Relaxed point defects in YF3 (Pnma)

Each is one defect in a periodic cell, named by the atoms that it adds and removes. Nearby atoms may have rearranged, and its site needn't be the most stable one. Unless it was free, the lattice is the bulk crystal's, which may come from another functional.

One interstitial C atom (CF72Y24, charge -4), loosely relaxed in r2SCAN:
97
Lattice="6.3779 -6.8623 4.3746 -6.3779 -6.8623 -4.3746 6.3779 0 -8.7491" pbc="T T T"
F 2.092 -6.368 -11.536
Y 2.419 -8.523 -10.872
F 4.094 -7.113 -10.156
F 3.937 -10.098 -9.906
F 1.153 -7.27 -9.334
Y 5.492 -8.544 -9.114
F 3.084 -5.044 -9.068
Y 5.506 -1.671 -9.045
Y 0.925 -5.087 -8.497
F -0.906 -6.375 -8.2
F 5.344 -3.843 -8.203
F 5.345 -10.658 -8.078
F 3.488 -8.474 -8.144
F 5.4 -6.422 -8.14
F 2.196 -10.676 -7.179
F 8.52 -3.811 -7.237
F 2.216 -6.395 -7.091
F 8.497 -6.387 -7.118
F 2.277 -3.757 -7.089
F 8.434 -10.649 -7.039
F 6.503 -8.552 -6.953
F 0.314 -8.541 -7.019
F 6.543 -1.635 -7.021
Y 4.016 -11.973 -6.792
Y 4.067 -5.121 -6.832
F -2.082 -7.66 -6.504
F 0.209 -4.919 -6.35
Y 8.716 -8.538 -6.338
Y -2.028 -5.395 -6.261
Y 2.424 -1.688 -6.256
F 6.239 -12.011 -6.156
Y 2.429 -8.556 -6.238
F 6.266 -5.098 -6.14
F 4.389 -2.94 -6.061
F 4.259 -9.859 -5.952
F 4.291 -0.375 -5.973
F 4.302 -7.246 -5.941
F 7.471 -2.959 -5.001
F 2.964 -11.994 -4.898
F 1.116 -9.86 -4.946
F 7.509 -9.781 -4.875
F 1.277 -7.307 -4.888
F 7.436 -7.262 -4.927
F 1.091 -2.917 -4.902
F 9.337 -5.305 -4.801
Y -0.839 -8.369 -4.675
F 3.198 -5.084 -4.742
Y 5.581 -8.58 -4.613
Y 5.628 -1.641 -4.615
F -3.647 -8.393 -4.352
C -1.248 -6.202 -4.323
Y 0.732 -5.225 -4.137
Y 7.235 -5.106 -4.091
F 3.32 -1.81 -4.129
Y 0.928 -11.938 -4.035
F -0.981 -10.839 -3.872
F 5.423 -10.674 -3.869
F 3.428 -8.558 -3.923
F 9.736 -8.487 -3.946
F 5.381 -6.396 -3.82
F 11.591 -6.382 -3.818
F 5.391 -3.776 -3.797
F -0.972 -3.56 -3.68
F -1.952 -8.873 -2.921
F 2.158 -10.658 -2.712
F 2.198 -6.427 -2.689
F 8.53 -6.428 -2.715
Y -2.298 -5.17 -2.667
F 2.111 -3.883 -2.726
F 2.227 -13.24 -2.647
F 0.367 -8.518 -2.595
F 6.594 -8.497 -2.566
F 0.113 -1.575 -2.613
Y 4.03 -5.112 -2.477
Y 2.279 -1.734 -2.056
Y 2.42 -8.612 -1.886
F -0.15 -5.182 -1.77
F 6.3 -5.144 -1.815
F -0.22 -11.882 -1.733
F 4.306 -7.262 -1.672
F 4.36 -9.856 -1.621
F 4.169 -3.101 -1.573
F -2.193 -2.912 -1.619
F 0.894 -3.022 -0.684
F 0.807 -0.272 -0.649
F 0.981 -9.797 -0.5
F 1.066 -7.283 -0.512
F 7.514 -7.242 -0.484
F 2.771 -11.668 -0.411
F 3.05 -5.201 -0.402
Y 5.603 -8.504 -0.305
Y 0.832 -5.131 0.203
Y 0.757 -11.952 0.32
F 3.328 -8.53 0.357
F 5.364 -6.419 0.555
Y 4.02 -5.08 1.891
F 4.218 -7.24 2.684

One interstitial C atom (CF72Y24, charge -3, atomic moments summing to 0.7 μB), loosely relaxed in r2SCAN:
97
Lattice="6.3779 -6.8623 4.3746 -6.3779 -6.8623 -4.3746 6.3779 0 -8.7491" pbc="T T T"
F 2.122 -6.35 -11.509
Y 2.437 -8.516 -10.866
F 4.121 -7.091 -10.152
F 4.008 -10.062 -9.983
F 1.149 -7.268 -9.325
Y 5.514 -8.54 -9.088
F 3.068 -5.028 -9.088
Y 5.502 -1.667 -9.027
Y 0.91 -5.099 -8.488
F 3.494 -8.494 -8.163
F -0.937 -6.398 -8.195
F 5.331 -3.848 -8.209
F 5.348 -10.659 -8.091
F 5.398 -6.41 -8.133
F 2.197 -10.672 -7.166
F 8.546 -3.8 -7.234
F 8.462 -10.641 -7.065
F 2.229 -6.401 -7.108
F 8.497 -6.383 -7.11
F 2.249 -3.775 -7.084
F 0.291 -8.558 -7.014
F 6.518 -8.549 -6.967
F 6.553 -1.637 -7.011
Y 4.016 -11.977 -6.799
Y 4.067 -5.114 -6.81
F -2.115 -7.589 -6.392
Y -2.086 -5.311 -6.408
Y 2.444 -8.551 -6.254
Y 8.708 -8.524 -6.317
F 0.179 -4.994 -6.316
F 6.24 -12.007 -6.15
Y 2.416 -1.693 -6.246
F 6.272 -5.086 -6.142
F 4.371 -2.945 -6.066
F 4.295 -0.387 -5.995
F 4.271 -9.861 -5.943
F 4.306 -7.251 -5.944
F 7.49 -2.961 -4.994
F 2.974 -12.003 -4.893
F 1.144 -9.859 -4.936
F 7.464 -9.806 -4.887
F 1.236 -7.284 -4.923
F 7.423 -7.267 -4.916
F 1.078 -2.938 -4.895
F 9.35 -5.269 -4.797
Y -0.764 -8.483 -4.728
F 3.152 -5.091 -4.738
Y 5.639 -1.66 -4.654
Y 5.57 -8.581 -4.589
F -3.675 -8.35 -4.352
C -1.25 -6.214 -4.304
Y 0.724 -5.215 -4.087
Y 7.236 -5.107 -4.087
F 3.34 -1.787 -4.111
Y 0.932 -11.952 -4.04
F 9.715 -8.501 -3.958
F -0.976 -10.808 -3.874
F 3.413 -8.552 -3.925
F 5.378 -10.707 -3.802
F 5.371 -6.392 -3.82
F 11.598 -6.378 -3.82
F 5.382 -3.785 -3.818
F -0.987 -3.596 -3.688
F -1.94 -8.763 -2.99
F 2.225 -13.246 -2.68
F 2.238 -10.698 -2.706
F 2.181 -6.424 -2.7
F 8.527 -6.429 -2.714
F 2.103 -3.886 -2.729
F 0.403 -8.549 -2.649
F 6.58 -8.513 -2.554
F 0.102 -1.598 -2.609
Y -2.325 -5.085 -2.543
Y 4.027 -5.116 -2.482
Y 2.266 -1.725 -2.059
Y 2.427 -8.603 -1.881
F -0.199 -11.878 -1.751
F -0.156 -5.171 -1.771
F 6.297 -5.124 -1.813
F 4.3 -7.261 -1.667
F 4.353 -9.861 -1.591
F 4.176 -3.078 -1.594
F -2.185 -2.917 -1.62
F 0.897 -3.018 -0.668
F 0.795 -0.267 -0.661
F 1.006 -9.815 -0.52
F 1.057 -7.277 -0.53
F 7.504 -7.248 -0.488
F 2.808 -11.812 -0.409
F 3.051 -5.189 -0.407
Y 5.6 -8.498 -0.289
Y 0.838 -5.124 0.223
Y 0.759 -11.958 0.315
F 3.325 -8.525 0.371
F 5.367 -6.406 0.553
Y 4.031 -5.093 1.895
F 4.22 -7.244 2.69

One interstitial C atom (CF72Y24, charge -1, atomic moments summing to 0.6 μB), loosely relaxed in r2SCAN:
97
Lattice="6.3779 -6.8623 4.3746 -6.3779 -6.8623 -4.3746 6.3779 0 -8.7491" pbc="T T T"
F 2.157 -6.524 -11.61
Y 2.368 -8.575 -10.66
F 2.368 -5.135 -9.655
F 1.034 -7.308 -9.226
Y 5.558 -8.577 -9.01
C 3.771 -5.178 -8.986
Y 5.559 -1.738 -9.009
F 3.344 -8.568 -8.361
Y 0.718 -5.157 -8.307
F 5.329 -10.736 -8.207
F -1.125 -6.457 -8.197
F 5.576 -6.534 -8.041
F 5.572 -3.78 -8.043
F 8.536 -10.648 -7.246
F 2.149 -10.729 -7.09
F 8.536 -6.449 -7.103
F 8.535 -3.866 -7.103
F 2.093 -6.433 -7.01
F 2.102 -3.881 -7.018
F 6.544 -8.661 -6.924
F 0.127 -8.569 -6.94
F 6.544 -1.654 -6.922
Y 4.041 -12.019 -6.824
Y 4.128 -5.158 -6.706
Y 2.349 -8.574 -6.296
Y 8.744 -8.604 -6.286
Y 2.35 -1.74 -6.296
F 6.185 -12.019 -6.114
F -0.209 -5.155 -6.142
F 6.338 -5.156 -6.09
F 4.237 -9.874 -6.032
F -2.163 -7.298 -6.026
F 4.242 -7.342 -6.016
F 4.243 -2.973 -6.015
F 4.238 -0.441 -6.032
F 1.042 -9.879 -4.935
F 7.407 -9.863 -4.851
F 1.064 -7.316 -4.879
F 7.454 -7.315 -4.893
F -3.426 -5.16 -4.885
F 1.066 -3 -4.882
F 7.455 -2.997 -4.892
F 3.029 -12.019 -4.775
F 9.436 -5.158 -4.753
Y -0.839 -8.587 -4.652
Y 5.551 -8.594 -4.654
F 3.039 -5.156 -4.685
Y 5.553 -1.72 -4.655
Y 0.819 -12.019 -4.121
Y 0.848 -5.157 -4.081
Y 7.24 -5.157 -4.085
F -3.038 -8.633 -4.007
F 3.331 -8.594 -3.992
F 9.722 -8.608 -3.985
F 3.332 -1.72 -3.992
F -1.055 -10.737 -3.85
F -1.035 -6.448 -3.887
F 5.335 -6.44 -3.86
F -1.034 -3.864 -3.882
F 5.336 -3.872 -3.858
F 5.252 -10.719 -3.822
F 11.706 -6.44 -3.834
F 2.11 -13.315 -2.763
F 2.111 -10.724 -2.763
F 2.164 -6.447 -2.71
F 8.527 -6.448 -2.715
F 2.163 -3.868 -2.71
F 0.168 -8.592 -2.616
F 6.505 -8.607 -2.565
F 0.165 -1.724 -2.613
Y 3.956 -12.02 -2.468
Y -2.318 -5.159 -2.501
Y 4.037 -5.157 -2.47
Y 2.359 -8.59 -1.932
F -0.028 -5.159 -1.877
Y 2.358 -1.725 -1.932
F -0.141 -12.02 -1.808
F 6.246 -5.158 -1.818
F -2.081 -7.397 -1.736
F 4.269 -7.308 -1.683
F 4.268 -3.008 -1.682
F -2.088 -2.93 -1.722
F -2.128 -9.901 -1.634
F 4.215 -9.88 -1.65
F 1.02 -9.874 -0.59
F 1.099 -7.329 -0.566
F 7.421 -7.299 -0.559
F 1.098 -2.987 -0.566
F 1.022 -0.44 -0.587
F 3.086 -5.157 -0.397
Y 5.54 -8.591 -0.278
Y 0.881 -5.157 0.233
Y 0.834 -12.019 0.274
F 3.343 -8.545 0.37
F 5.323 -6.44 0.523
Y 4.032 -5.159 1.925
F 4.25 -7.281 2.738

One interstitial C atom (CF72Y24, charge +1, atomic moments summing to 0.7 μB), loosely relaxed in r2SCAN:
97
Lattice="6.3779 -6.8623 4.3746 -6.3779 -6.8623 -4.3746 6.3779 0 -8.7491" pbc="T T T"
F 1.958 -6.504 -11.463
Y 2.325 -8.629 -10.64
F 1.053 -7.313 -9.23
F 2.985 -5.214 -9.102
Y 5.546 -8.589 -9.028
Y 5.534 -1.737 -9.027
Y 0.776 -5.162 -8.481
F 3.32 -8.574 -8.374
F 5.351 -6.422 -8.306
F 5.309 -10.734 -8.234
F -1.099 -6.438 -8.243
F 5.38 -3.865 -8.213
F 2.138 -10.751 -7.096
F 8.395 -10.769 -7.085
F 8.548 -6.45 -7.077
F 8.533 -3.884 -7.067
F 0.155 -8.56 -6.966
F 6.538 -8.583 -6.97
F 2.098 -3.944 -6.957
F 6.521 -1.755 -6.955
F 2.085 -6.395 -6.946
Y 4.082 -5.17 -6.936
Y 4.022 -12.031 -6.827
Y 2.35 -8.638 -6.314
Y 8.731 -8.61 -6.282
F -0.201 -5.171 -6.251
Y 2.357 -1.704 -6.293
F 6.193 -12.021 -6.158
F 6.277 -5.192 -6.213
F 4.271 -7.334 -6.115
F 4.264 -0.449 -6.07
F 4.244 -9.884 -6.043
F -2.168 -7.287 -6.033
F 4.24 -3.023 -6.048
F 1.037 -9.874 -4.904
F 7.438 -9.885 -4.858
F 1.066 -7.404 -4.883
F 7.452 -7.32 -4.915
F 0.957 -2.985 -4.927
F 7.434 -3.03 -4.905
F 3.04 -12.013 -4.752
F 3.398 -5.23 -4.824
F 9.434 -5.163 -4.765
Y 5.543 -8.583 -4.665
F -3.377 -5.172 -4.723
Y -0.876 -8.548 -4.599
Y 1.26 -5.229 -4.603
Y 5.533 -1.734 -4.645
Y 0.836 -11.987 -4.108
Y 7.231 -5.176 -4.103
F -3.079 -8.563 -3.958
F 3.344 -8.576 -3.993
F 9.708 -8.599 -3.962
F 3.319 -1.641 -4.045
F 11.684 -6.444 -3.871
F -1.062 -10.718 -3.825
F 5.287 -10.716 -3.84
F 5.38 -6.466 -3.819
F -1.074 -6.378 -3.842
F 5.378 -3.859 -3.816
F -1.17 -3.82 -3.57
F 2.464 -3.799 -2.963
F 2.157 -6.364 -2.801
C 0.058 -4.245 -2.833
F 2.104 -13.282 -2.705
F 2.132 -10.706 -2.709
F 8.52 -6.447 -2.719
F 6.505 -8.567 -2.57
F 0.109 -1.659 -2.605
Y 3.978 -12.019 -2.484
F 0.115 -8.561 -2.538
Y -2.622 -5.291 -2.509
Y 4.109 -5.135 -2.415
Y 2.358 -1.737 -1.966
Y 2.341 -8.559 -1.942
F -0.139 -12.018 -1.83
F 6.286 -5.163 -1.795
F -2.131 -9.869 -1.65
F -2.2 -7.308 -1.67
F 4.21 -7.301 -1.675
F -0.459 -4.992 -1.724
F 4.248 -9.905 -1.574
F -2.246 -3.081 -1.576
F 4.288 -2.966 -1.613
F 1.065 -7.231 -0.582
F 1.083 -3.083 -0.609
F 1.033 -0.474 -0.556
F 1.051 -9.847 -0.539
F 7.435 -7.277 -0.534
F 3.038 -5.139 -0.387
Y 5.531 -8.493 -0.314
Y 0.764 -12.025 0.217
F 3.333 -8.585 0.4
Y 0.894 -5.165 0.375
F 5.301 -6.395 0.486
Y 4.05 -5.16 1.938
F 4.254 -7.332 2.707

One interstitial C atom (CF72Y24, charge +3, atomic moments summing to 0.8 μB), loosely relaxed in r2SCAN:
97
Lattice="6.3779 -6.8623 4.3746 -6.3779 -6.8623 -4.3746 6.3779 0 -8.7491" pbc="T T T"
F 2.007 -6.308 -11.558
Y 2.199 -8.519 -10.929
F 3.719 -7.042 -10.135
F 1.073 -7.292 -9.361
F 2.991 -4.911 -9.181
Y 5.511 -1.693 -9.012
Y 0.86 -5.162 -8.521
F -1.022 -6.455 -8.276
F 5.304 -3.886 -8.258
F 5.335 -13.138 -8.234
F 5.143 -10.555 -8.207
F 5.421 -6.509 -8.206
C 5.208 -9.228 -8.073
F 3.98 -8.715 -8.012
F 8.418 -10.576 -7.199
F 2.274 -6.563 -7.211
F 2.257 -10.695 -7.125
F 6.038 -8.86 -7.123
F 8.522 -6.427 -7.053
F 8.592 -3.833 -7.075
F 0.207 -8.627 -6.963
F 2.097 -3.931 -7.043
F 6.404 -1.737 -6.953
Y 4.056 -5.167 -6.823
Y 3.991 -12.132 -6.668
F 6.201 -11.892 -6.225
Y 8.795 -8.523 -6.215
F 6.288 -5.086 -6.205
Y 2.378 -1.782 -6.239
Y 2.378 -8.599 -6.109
F -2.089 -7.312 -6.063
F -0.139 -5.245 -6.129
F 4.249 -3.049 -6.028
F 4.255 -0.503 -6.047
F 4.246 -9.947 -5.868
F 4.294 -7.33 -5.91
F 7.291 -7.319 -5.051
F 1.105 -9.963 -4.951
F 7.339 -9.798 -4.991
F 1.01 -7.28 -4.971
Y -0.813 -8.692 -4.853
F -5.346 -7.316 -4.866
F 7.564 -2.931 -4.919
F 3.079 -5.173 -4.758
F 9.472 -5.094 -4.799
F 1.091 -3.029 -4.833
F 3.044 -12.086 -4.675
F -3.259 -5.12 -4.736
Y 5.573 -1.762 -4.638
Y 5.49 -8.585 -4.38
Y 0.833 -12.041 -4.069
F -3.043 -8.573 -4.106
Y 0.91 -5.181 -4.14
Y 7.268 -5.12 -4.122
F 9.661 -8.59 -4.009
F 3.353 -1.741 -3.984
F -1.061 -10.703 -3.852
F 3.282 -8.627 -3.918
F 5.397 -3.885 -3.864
F 5.374 -10.77 -3.769
F 5.379 -6.416 -3.786
F -0.978 -3.982 -3.783
F -1.112 -6.755 -3.507
F 0.501 -8.674 -2.913
F 8.51 -6.476 -2.755
F 2.151 -6.505 -2.727
F 2.107 -13.303 -2.617
F 2.168 -10.784 -2.6
F 2.071 -3.947 -2.638
Y 4.066 -12.07 -2.467
F 6.574 -8.605 -2.475
Y -2.505 -4.994 -2.502
F 0.128 -1.738 -2.517
Y 4.046 -5.186 -2.446
Y 2.334 -1.748 -1.948
F -0.184 -11.955 -1.817
Y 2.506 -8.675 -1.803
F 6.259 -5.137 -1.764
F 4.23 -3.035 -1.76
F -2.064 -9.478 -1.716
F 4.325 -7.351 -1.665
F -0.268 -5.408 -1.685
F -2.122 -2.947 -1.706
F 4.359 -9.919 -1.616
Y -0.648 -7.704 -1.408
F 0.818 -9.728 -0.588
F 7.485 -7.317 -0.473
F 1.252 -7.229 -0.506
F 1.047 -2.977 -0.461
F 3.083 -5.143 -0.352
Y 5.606 -8.599 -0.201
Y 0.884 -11.979 0.113
F 3.376 -8.616 0.418
Y 0.881 -5.076 0.357
F 5.332 -6.449 0.549
Y 4.034 -5.135 1.883
F 4.262 -7.256 2.744

One interstitial Be atom (BeF72Y24, charge +2), loosely relaxed in r2SCAN:
97
Lattice="6.3779 -6.8623 4.3746 -6.3779 -6.8623 -4.3746 6.3779 0 -8.7491" pbc="T T T"
Y 2.399 -8.626 -10.525
F 1.091 -7.248 -9.305
Y 5.572 -8.558 -8.981
F 3.018 -5.138 -9
Y 5.58 -1.67 -8.968
Y 0.818 -5.137 -8.421
F 3.318 -8.605 -8.342
F 5.325 -3.894 -8.316
F 5.383 -13.271 -8.217
F 5.321 -10.706 -8.215
F -1.07 -6.471 -8.194
F 5.352 -6.391 -8.222
F 8.652 -10.776 -7.096
F 2.13 -10.72 -7.072
F 8.532 -6.406 -7.06
F 8.574 -3.819 -7.089
F 2.097 -6.439 -7.022
F 2.103 -3.876 -7.019
Y 4.021 -11.998 -6.852
F 0.09 -8.591 -6.915
F 6.546 -8.58 -6.931
F 6.599 -1.707 -6.934
Y 4.044 -5.142 -6.788
Y 2.371 -8.578 -6.268
Y 8.745 -8.551 -6.281
Y 2.336 -1.717 -6.319
F 6.314 -12.014 -6.2
F -0.242 -5.153 -6.164
F 6.266 -5.101 -6.184
F 4.258 -9.858 -6.051
F 4.262 -7.297 -6.063
F 4.279 -2.986 -6.093
F 4.264 -0.423 -6.06
F -2.326 -7.269 -5.87
F 1.084 -9.897 -4.91
F 7.471 -9.873 -4.903
F -5.185 -7.273 -4.913
F 0.919 -7.29 -4.875
F 7.447 -7.287 -4.885
F -3.395 -5.341 -4.918
F 1.023 -2.997 -4.858
F 7.432 -2.993 -4.857
F 3.061 -11.994 -4.776
F 3.03 -5.148 -4.766
Y -0.779 -8.731 -4.703
Y 5.561 -8.566 -4.668
F 9.438 -5.122 -4.731
Y 5.55 -1.724 -4.685
Be -2.952 -6.786 -4.312
Y 0.812 -12.063 -4.13
Y 0.823 -5.15 -4.145
Y 7.205 -5.149 -4.078
F 3.343 -1.735 -4.058
F 3.31 -8.586 -4.026
F 9.728 -8.565 -3.969
F -1.056 -10.76 -3.863
F 5.329 -10.72 -3.897
F -3.015 -8.398 -3.935
F 5.313 -6.427 -3.867
F -1.446 -6.467 -3.809
F -1.094 -3.924 -3.787
F 5.295 -3.853 -3.846
F -3.922 -6.433 -2.921
F 2.138 -13.332 -2.816
F 2.135 -6.453 -2.767
F 2.11 -3.916 -2.759
F 2.079 -10.739 -2.734
F 8.503 -6.418 -2.686
Y 3.978 -11.95 -2.624
F 0.12 -8.555 -2.611
F 6.497 -8.612 -2.581
F 0.06 -1.706 -2.57
Y 4.011 -5.175 -2.466
Y -2.194 -5.024 -2.081
Y 2.224 -1.791 -2.136
Y 2.323 -8.569 -1.947
F -0.124 -12.022 -1.776
F -0.021 -5.216 -1.84
F 6.213 -5.139 -1.81
F 4.185 -9.906 -1.659
F -2.078 -9.842 -1.661
F 4.228 -7.324 -1.686
F 4.141 -2.974 -1.648
F -2.098 -2.896 -1.611
F -2.132 -7.27 -1.53
F 1.079 -2.981 -0.557
F 1.071 -9.856 -0.515
F 1.073 -7.294 -0.52
F 7.4 -7.335 -0.538
F 3.054 -5.156 -0.398
Y 5.487 -8.606 -0.292
Y 0.809 -11.93 0.311
Y 0.896 -5.134 0.304
F 3.327 -8.57 0.403
F 5.306 -6.45 0.529
Y 4.057 -5.16 1.954
F 4.253 -7.262 2.768

One interstitial Be atom (BeF72Y24), loosely relaxed in r2SCAN:
97
Lattice="6.3779 -6.8623 4.3746 -6.3779 -6.8623 -4.3746 6.3779 0 -8.7491" pbc="T T T"
F 2.017 -6.354 -11.527
Y 2.223 -8.543 -10.866
Y 5.38 -8.325 -9.365
F 0.886 -7.255 -9.404
F 3.006 -5.104 -9.243
Y 5.546 -1.725 -9.064
F 3.004 -8.253 -8.856
Y 0.852 -5.161 -8.483
F 5.262 -6.376 -8.262
F -1.088 -6.429 -8.211
F 5.304 -3.861 -8.23
F 5.397 -10.821 -8.023
F 2.287 -10.761 -7.163
Be 5.123 -9.474 -7.176
F 2.222 -6.412 -7.171
F 8.454 -10.667 -7.132
F 8.483 -6.454 -7.095
F 8.472 -3.887 -7.112
F 0.214 -8.575 -7.012
F 2.175 -3.895 -7.036
F 6.431 -1.758 -7.005
Y 4.026 -12.196 -6.798
Y 4.058 -5.144 -6.781
F 6.473 -8.816 -6.693
Y 2.548 -8.568 -6.621
Y 8.73 -8.575 -6.232
F -0.081 -5.177 -6.182
F 6.256 -5.174 -6.19
Y 2.361 -1.776 -6.238
F 6.156 -12.01 -6.06
F -2.091 -7.306 -6.084
F 4.262 -3.024 -6.008
F 4.237 -0.511 -6.024
F 4.423 -10.002 -5.87
F 4.258 -7.248 -5.849
F 1.194 -9.869 -5.007
F 1.192 -7.28 -4.985
F 7.414 -3.005 -4.952
F -5.308 -7.312 -4.915
F 7.428 -7.283 -4.88
F 1.078 -3.014 -4.852
Y -0.679 -8.563 -4.782
F 9.457 -5.208 -4.801
F -3.29 -5.124 -4.753
F 3.08 -12.036 -4.749
F 7.49 -9.836 -4.744
F 3.097 -5.115 -4.709
Y 5.542 -1.737 -4.622
Y 5.557 -8.537 -4.404
Y 0.876 -11.972 -4.119
F -3.034 -8.607 -4.114
Y 0.88 -5.188 -4.109
Y 7.259 -5.124 -4.128
F 9.73 -8.562 -3.979
F -0.99 -6.415 -3.953
F 3.322 -1.738 -3.99
F -0.99 -10.69 -3.901
F 11.745 -6.452 -3.851
F 5.36 -3.887 -3.858
F 3.435 -8.631 -3.831
F 5.392 -6.402 -3.759
F -1.012 -3.854 -3.838
F 5.38 -10.707 -3.725
F 2.15 -13.272 -2.673
F 2.146 -10.742 -2.664
F 0.246 -8.549 -2.724
F 8.494 -6.483 -2.702
F 2.172 -6.434 -2.687
F 2.148 -3.881 -2.663
Y -2.392 -5.085 -2.55
F 0.147 -1.716 -2.545
Y 4.068 -12.011 -2.443
F 6.534 -8.566 -2.436
Y 4.06 -5.14 -2.437
F -2.248 -7.207 -1.992
Y 2.367 -8.586 -1.866
Y 2.388 -1.723 -1.905
F -0.182 -11.995 -1.822
F -0.186 -5.186 -1.808
F 6.304 -5.114 -1.804
F -2.175 -9.861 -1.749
F -2.15 -2.982 -1.685
F 4.315 -2.992 -1.73
F 4.26 -9.868 -1.588
F 4.272 -7.289 -1.617
F 0.91 -9.804 -0.56
F 1.037 -7.262 -0.529
F 7.473 -7.297 -0.474
F 1.053 -3.005 -0.527
F 3.072 -5.134 -0.364
Y 5.555 -8.567 -0.216
Y 0.863 -11.99 0.154
Y 0.817 -5.14 0.252
F 3.315 -8.574 0.413
F 5.352 -6.402 0.516
Y 4.009 -5.132 1.852
F 4.249 -7.289 2.687

One interstitial Be atom (BeF72Y24, charge -2), loosely relaxed in r2SCAN:
97
Lattice="6.3779 -6.8623 4.3746 -6.3779 -6.8623 -4.3746 6.3779 0 -8.7491" pbc="T T T"
Y 2.317 -8.646 -10.52
F 1.054 -7.194 -9.373
F 3.057 -5.132 -9.11
Y 5.552 -8.573 -9.023
Y 5.573 -1.714 -9.018
F -1.067 -6.22 -8.466
Y 0.851 -5.102 -8.473
F 3.306 -8.594 -8.31
F 5.239 -10.676 -8.154
F 5.347 -6.409 -8.227
F 5.355 -3.836 -8.18
F 0.459 -8.584 -7.197
F 8.611 -10.826 -7.076
F 2.125 -10.712 -7.125
F 8.509 -6.473 -7.066
F 2.188 -6.419 -7.112
F 2.164 -3.835 -7.097
F 8.478 -3.927 -6.974
F 6.568 -1.65 -6.993
F 6.524 -8.592 -6.94
F -1.739 -7.743 -6.867
Y 3.959 -12.009 -6.809
Y 4.033 -5.133 -6.845
Y -2.276 -5.362 -6.652
Y 8.747 -8.611 -6.288
F -0.011 -5.192 -6.271
Y 2.328 -1.709 -6.311
F 6.263 -11.956 -6.218
Y 2.369 -8.577 -6.223
F 6.211 -5.181 -6.143
F 4.204 -0.431 -6.051
F 4.239 -9.875 -5.989
F 4.283 -7.294 -6.036
F 4.294 -2.988 -6.049
F 1.007 -7.269 -4.993
F 1.011 -3.01 -4.968
F 2.9 -11.971 -4.913
F 7.455 -9.858 -4.92
F 0.956 -9.799 -4.938
F 7.411 -7.297 -4.904
F 7.289 -3.03 -4.937
F 3.077 -5.162 -4.814
F 9.372 -5.169 -4.742
Y 5.541 -8.582 -4.632
Y -1.058 -8.348 -4.611
Be -3.122 -6.525 -4.487
Y 5.449 -1.638 -4.531
F 3.16 -1.803 -4.184
Y 0.812 -11.927 -4.098
Y 0.912 -5.153 -4.149
Y 7.166 -5.136 -4.076
F 3.33 -8.556 -3.975
F 9.701 -8.583 -4.002
F -1.088 -10.747 -3.815
F 5.357 -10.655 -3.797
F 5.297 -6.421 -3.814
F 11.596 -6.42 -3.82
F -0.957 -3.878 -3.794
F 5.253 -3.829 -3.767
F -2.941 -8.824 -3.584
F -0.439 -6.564 -3.175
F -4.077 -6.543 -3.044
F 2.159 -13.307 -2.905
F 2.172 -10.698 -2.792
F 2.179 -3.915 -2.757
F 2.208 -6.47 -2.747
F 8.471 -6.442 -2.744
F 6.512 -8.568 -2.604
F 0.087 -1.72 -2.567
F 0.129 -8.792 -2.454
Y 4.02 -5.143 -2.372
Y -2.119 -5.19 -2.343
Y 2.356 -1.628 -2.007
Y 2.339 -8.639 -1.909
F 6.241 -5.139 -1.807
F -0.197 -11.94 -1.735
F 4.224 -9.935 -1.568
F 4.243 -7.332 -1.627
F -0.014 -4.877 -1.611
F -2.111 -2.965 -1.648
F -2.162 -9.94 -1.502
F -2.205 -7.321 -1.537
F 4.146 -3.041 -1.517
F 2.523 -11.987 -0.685
F 7.355 -7.288 -0.58
F 0.886 -0.333 -0.623
F 1.061 -7.274 -0.55
F 1.156 -2.907 -0.46
F 1.054 -9.844 -0.4
F 3.04 -5.188 -0.324
Y 5.533 -8.596 -0.247
Y 0.87 -5.116 0.341
Y 0.67 -11.96 0.375
F 3.324 -8.584 0.415
F 5.321 -6.429 0.558
Y 4.031 -5.143 1.94
F 4.233 -7.288 2.731
